Relaxed surfaces of RbBaBi (P-62m)

Miller indices refer to the conventional cell with roughly a = 9.2 Å, c = 5.7 Å. A slab's termination, or an adsorbate's site, needn't be the most stable one. Unless it was free, the lattice is the bulk crystal's, which may come from another functional.

A (0001) slab (9 Ba, 9 Bi and 9 Rb atoms), relaxed in r2SCAN with the first 9 atoms held:
27
Lattice="9.3008 0 0 -4.6504 8.0547 0 0 0 30.1247" pbc="T T F"
Bi 0 0 13.64
Rb 5.385 0 13.64
Rb 1.958 3.391 13.64
Rb -2.693 4.664 13.64
Ba 2.477 0 16.485
Ba -1.239 2.145 16.485
Bi 4.65 2.685 16.485
Bi 0 5.37 16.485
Ba 3.412 5.909 16.485
Rb 5.595 0 7.965
Rb 1.853 3.21 7.965
Rb -2.797 4.845 7.965
Bi 0 0 8.323
Bi 4.65 2.685 10.59
Bi 0 5.37 10.59
Ba 2.475 0 10.83
Ba -1.237 2.143 10.83
Ba 3.413 5.912 10.83
Rb 5.46 0 19.254
Rb 1.92 3.326 19.254
Rb -2.73 4.728 19.254
Bi 0 0 19.512
Bi 4.65 2.685 21.895
Bi 0 5.37 21.895
Ba 2.71 0 22.244
Ba -1.355 2.347 22.244
Ba 3.295 5.708 22.244

A (10-10) slab (6 Ba, 6 Bi and 6 Rb atoms), relaxed in r2SCAN:
18
Lattice="5.6899 0 0 0 9.3008 0 0 0 30.7364" pbc="T T F"
Rb 2.845 1.32 7.285
Bi 0 9.296 8.876
Ba 0 6.02 9.173
Bi 2.845 4.831 11.209
Ba 0 2.354 11.327
Rb 2.845 8.736 11.422
Ba 0 6.156 13.434
Bi 0 0.248 14.104
Rb 2.845 2.941 14.684
Rb 2.845 7.592 16.052
Bi 0 4.898 16.633
Ba 0 1.505 17.302
Rb 2.845 4.086 19.315
Ba 0 7.005 19.409
Bi 2.845 0.18 19.527
Ba 0 1.37 21.563
Bi 0 4.645 21.861
Rb 2.845 5.971 23.451

A (10-11) slab (18 Ba, 18 Bi and 18 Rb atoms), relaxed in r2SCAN with the first 24 atoms held:
54
Lattice="10.9032 0 0 2.9693 16.8247 0 0 0 29.8419" pbc="T T F"
Rb 6.751 6.16 12.23
Rb 2.784 14.573 12.23
Ba 10.962 7.572 12.597
Ba 6.995 15.984 12.597
Rb 7.794 1.511 12.965
Rb 3.827 9.923 12.965
Ba 0.856 1.773 13.835
Ba 7.792 10.185 13.835
Bi 9.906 4.671 14.146
Bi 5.939 13.083 14.146
Bi 4.454 2.1 14.921
Rb 2.784 5.642 14.921
Bi 11.39 10.513 14.921
Rb 9.72 14.054 14.921
Bi 5.939 7.942 15.696
Bi 12.875 16.354 15.696
Ba 6.995 4.668 16.007
Ba 3.028 13.08 16.007
Rb 9.72 7.561 16.877
Rb 5.753 15.973 16.877
Ba 6.995 0.56 17.245
Ba 3.028 8.972 17.245
Rb 10.763 2.911 17.612
Rb 6.796 11.323 17.612
Rb 4.669 0.375 8.333
Rb 11.653 8.622 8.336
Ba 13.237 14.355 8.527
Ba 8.82 0.93 9.145
Ba 5.222 8.434 9.196
Bi 3.181 11.336 9.408
Bi 6.754 3.411 9.533
Rb 6.718 12.578 10.128
Rb 10.304 4.582 10.214
Bi 1.349 0.519 10.335
Bi 10.123 14.951 10.441
Bi 8.472 9.143 10.504
Bi 2.839 6.666 10.882
Ba 3.766 3.39 11.102
Ba 10.956 11.592 11.215
Ba 3.804 3.348 18.598
Ba 10.955 11.623 18.768
Bi 1.965 6.225 18.908
Bi 7.403 3.444 19.303
Bi 3.651 11.933 19.547
Bi 8.789 14.32 19.451
Rb 5.903 7.078 19.579
Rb 12.641 15.94 19.752
Bi 1.904 1.125 20.32
Bi 9.137 8.995 20.439
Ba 10.005 5.518 20.623
Ba 5.547 14.803 20.74
Ba 7.306 11.544 21.335
Rb 5.585 0.947 21.529
Rb 1.864 8.989 21.499

A (11-21) slab (9 Ba, 9 Bi and 9 Rb atoms), relaxed in r2SCAN with the first 9 atoms held:
27
Lattice="10.9032 0 0 -0.9976 10.8574 0 0 0 24.9019" pbc="T T F"
Bi 4.454 4.882 11.551
Ba 1.913 2.097 11.668
Rb 9.093 9.967 12.12
Ba 8.052 5.642 12.392
Ba 4.882 8.534 12.392
Rb 6.124 1.681 13.067
Rb 1.114 6.252 13.067
Bi 9.906 2.89 13.351
Bi 1.972 10.128 13.351
Ba 9.021 9.888 7.975
Bi 1.473 1.614 8.246
Rb 6.225 6.823 8.547
Ba 4.866 2.164 8.841
Ba 1.71 5.044 8.841
Bi 9.832 6.87 9.503
Bi 5.942 10.419 9.503
Rb 9.031 2.882 9.616
Rb 2.044 9.257 9.616
Bi 7.443 8.158 14.931
Ba 5.009 5.491 15.646
Ba 8.788 0.83 15.891
Ba 0.022 8.827 15.891
Rb 2.309 2.531 15.967
Bi 6.056 2.435 16.729
Bi 1.871 6.253 16.729
Rb 9.177 4.983 16.846
Rb 4.123 9.594 16.846
